Relaxed structures from a DFT study of CH3C(O)O adsorbed on Mo(321)

They can include metastable forms and reference structures, such as a clean host or a free molecule. Learned potentials proposed many of the starting structures, and made any amorphous part.

A slab (C2H3Mo66O2), relaxed in rev-vdW-DF2 with the first 30 atoms held:
73
Lattice="9.9571 0 0 -1.9914 11.1768 0 0 0 25" pbc="T T F"
Mo 0 0 6
Mo 7.966 1.863 6
Mo 5.974 3.726 6
Mo 3.983 5.588 6
Mo 1.991 7.451 6
Mo 0 9.314 6
Mo 2.987 0.532 6.841
Mo 0.996 2.395 6.841
Mo 8.961 4.258 6.841
Mo 6.97 6.121 6.841
Mo 4.978 7.983 6.841
Mo 2.987 9.846 6.841
Mo 5.974 1.065 7.683
Mo 3.983 2.927 7.683
Mo 1.991 4.79 7.683
Mo 0 6.653 7.683
Mo 7.966 8.516 7.683
Mo 5.974 10.379 7.683
Mo 8.961 1.597 8.525
Mo 6.97 3.46 8.525
Mo 4.978 5.322 8.525
Mo 2.987 7.185 8.525
Mo 0.996 9.048 8.525
Mo -0.996 10.911 8.525
Mo 3.983 0.266 9.366
Mo 1.991 2.129 9.366
Mo 0 3.992 9.366
Mo 7.966 5.854 9.366
Mo 5.974 7.717 9.366
Mo 3.983 9.58 9.366
Mo 6.994 0.792 10.216
Mo 4.993 2.652 10.221
Mo 3.008 4.515 10.213
Mo 1.017 6.389 10.209
Mo -0.972 8.246 10.218
Mo 6.995 10.109 10.216
Mo 0.046 1.308 11.069
Mo 7.999 3.162 11.065
Mo 6.014 5.023 11.071
Mo 4.023 6.884 11.069
Mo 2.032 8.755 11.067
Mo 0.047 10.624 11.072
Mo 1.004 3.722 11.837
Mo 3.01 1.863 11.919
Mo -0.961 5.572 11.897
Mo 7.006 7.431 11.902
Mo 5.018 9.292 11.901
Mo 3.021 11.164 11.904
Mo 8.003 0.512 12.77
Mo 5.987 2.364 12.787
Mo 3.981 4.216 12.792
Mo 2.013 6.081 12.759
Mo 0.026 7.966 12.769
Mo 8.004 9.831 12.768
Mo 1.008 1.126 13.476
Mo 8.953 2.954 13.459
Mo 6.929 4.815 13.477
Mo 4.945 6.662 13.477
Mo 2.96 8.528 13.473
Mo 0.99 10.417 13.482
Mo -0.009 5.288 14.201
Mo 7.933 7.167 14.217
Mo 5.966 9.007 14.219
Mo 3.982 10.866 14.222
Mo 4.037 1.526 14.341
Mo 1.982 3.477 14.321
O 3.989 2.007 16.368
O 2.334 3.511 16.369
C 3.265 2.87 16.965
C 3.539 3.172 18.405
H 4.262 4.003 18.448
H 3.986 2.305 18.904
H 2.623 3.494 18.913

A slab (C2H3Mo66O2), relaxed in rev-vdW-DF2 with the first 30 atoms held:
73
Lattice="9.9571 0 0 -1.9914 11.1768 0 0 0 25" pbc="T T F"
Mo 0 0 6
Mo 7.966 1.863 6
Mo 5.974 3.726 6
Mo 3.983 5.588 6
Mo 1.991 7.451 6
Mo 0 9.314 6
Mo 2.987 0.532 6.841
Mo 0.996 2.395 6.841
Mo 8.961 4.258 6.841
Mo 6.97 6.121 6.841
Mo 4.978 7.983 6.841
Mo 2.987 9.846 6.841
Mo 5.974 1.065 7.683
Mo 3.983 2.927 7.683
Mo 1.991 4.79 7.683
Mo 0 6.653 7.683
Mo 7.966 8.516 7.683
Mo 5.974 10.379 7.683
Mo 8.961 1.597 8.525
Mo 6.97 3.46 8.525
Mo 4.978 5.322 8.525
Mo 2.987 7.185 8.525
Mo 0.996 9.048 8.525
Mo -0.996 10.911 8.525
Mo 3.983 0.266 9.366
Mo 1.991 2.129 9.366
Mo 0 3.992 9.366
Mo 7.966 5.854 9.366
Mo 5.974 7.717 9.366
Mo 3.983 9.58 9.366
Mo 6.995 0.795 10.219
Mo 5.004 2.661 10.21
Mo 3.007 4.518 10.216
Mo 1.009 6.381 10.209
Mo -0.978 8.241 10.215
Mo 6.987 10.095 10.226
Mo 4.005 6.903 11.02
Mo 0.031 1.302 11.071
Mo 7.999 3.18 11.08
Mo 6.016 5.048 11.102
Mo 2.033 8.763 11.062
Mo 0.039 10.62 11.067
Mo 3.029 1.832 11.895
Mo 1.029 3.696 11.902
Mo -0.957 5.562 11.902
Mo 7 7.43 11.938
Mo 4.993 9.293 11.889
Mo 3.039 11.173 11.903
Mo 3.984 4.23 12.717
Mo 2.029 6.11 12.745
Mo 7.999 0.501 12.781
Mo 6.003 2.411 12.784
Mo 0.065 7.975 12.765
Mo 7.967 9.818 12.782
Mo 0.967 1.059 13.477
Mo 8.936 2.974 13.495
Mo 4.894 6.697 13.523
Mo 2.975 8.573 13.464
Mo 0.961 10.429 13.489
Mo 6.965 4.813 13.588
Mo 3.957 1.58 14.214
Mo 1.979 3.417 14.199
Mo 0.027 5.32 14.232
Mo 8.12 7.147 14.228
Mo 4.006 10.882 14.232
Mo 5.95 9.045 14.324
O 5.78 5.715 15.204
C 5.629 6.987 15.705
O 6.789 7.748 15.816
H 3.771 6.558 16.693
C 4.721 7.065 16.904
H 4.516 8.113 17.162
H 5.212 6.579 17.765

A slab (C2H3Mo66O2), relaxed in rev-vdW-DF2 with the first 30 atoms held:
73
Lattice="9.9571 0 0 -1.9914 11.1768 0 0 0 25" pbc="T T F"
Mo 0 0 6
Mo 7.966 1.863 6
Mo 5.974 3.726 6
Mo 3.983 5.588 6
Mo 1.991 7.451 6
Mo 0 9.314 6
Mo 2.987 0.532 6.841
Mo 0.996 2.395 6.841
Mo 8.961 4.258 6.841
Mo 6.97 6.121 6.841
Mo 4.978 7.983 6.841
Mo 2.987 9.846 6.841
Mo 5.974 1.065 7.683
Mo 3.983 2.927 7.683
Mo 1.991 4.79 7.683
Mo 0 6.653 7.683
Mo 7.966 8.516 7.683
Mo 5.974 10.379 7.683
Mo 8.961 1.597 8.525
Mo 6.97 3.46 8.525
Mo 4.978 5.322 8.525
Mo 2.987 7.185 8.525
Mo 0.996 9.048 8.525
Mo -0.996 10.911 8.525
Mo 3.983 0.266 9.366
Mo 1.991 2.129 9.366
Mo 0 3.992 9.366
Mo 7.966 5.854 9.366
Mo 5.974 7.717 9.366
Mo 3.983 9.58 9.366
Mo 6.992 0.794 10.214
Mo 4.999 2.655 10.22
Mo 3.005 4.516 10.221
Mo 1.017 6.374 10.215
Mo -0.974 8.244 10.213
Mo 6.992 10.107 10.216
Mo 7.998 3.165 11.047
Mo 0.036 1.32 11.075
Mo 6.014 5.029 11.071
Mo 4.026 6.889 11.071
Mo 2.031 8.755 11.067
Mo 0.041 10.623 11.064
Mo 3.028 1.847 11.904
Mo 1.021 3.711 11.928
Mo -0.972 5.564 11.886
Mo 7.015 7.436 11.902
Mo 5.018 9.292 11.901
Mo 3.027 11.154 11.905
Mo 8 0.529 12.762
Mo 5.997 2.379 12.765
Mo 4.005 4.234 12.787
Mo 2.002 6.104 12.778
Mo 0.028 7.959 12.764
Mo 7.992 9.83 12.772
Mo 0.994 1.076 13.474
Mo 6.959 4.826 13.464
Mo 4.948 6.684 13.482
Mo 2.958 8.53 13.479
Mo 0.97 10.403 13.483
Mo 8.928 2.921 13.551
Mo 3.967 1.571 14.232
Mo 7.976 7.151 14.222
Mo 5.944 9.025 14.214
Mo 3.972 10.885 14.213
Mo 2.008 3.401 14.257
Mo 0.019 5.38 14.261
O 8.909 2.781 15.765
O 0.699 4.188 15.977
C -0.152 3.302 16.466
C 0.002 2.959 17.912
H 1.032 2.621 18.096
H 9.245 2.183 18.203
H -0.153 3.864 18.519
